Relaxed crystal structures

Rb2LiAlH6 (P-3m1), relaxed in r2SCAN:
{"group": "P-3m1", "cell": {"a": 5.872, "c": 4.87}, "sites": [["Rb", "2d", "1/3", "2/3", 0.2517], ["Li", "1a", 0, 0, 0], ["Al", "1b", 0, 0, 0.5], ["H", "6i", 0.1377, 0.8623, 0.7195]]}

LiAgO2 (I4122), relaxed in r2SCAN:
{"group": "I4_122", "cell": {"a": 4.181, "c": 10.605}, "sites": [["Ag", "4a", 0, 0, 0], ["Li", "4b", 0, 0, 0.5], ["O", "8f", 0.2546, 0.25, 0.125]]}

LiAgO2 (Pmmm), relaxed in r2SCAN:
{"group": "Pmmm", "cell": {"a": 2.982, "b": 3.071, "c": 5.298}, "sites": [["Li", "1a", 0, 0, 0], ["Ag", "1h", 0.5, 0.5, 0.5], ["O", "2r", 0, 0.5, 0.2469]]}
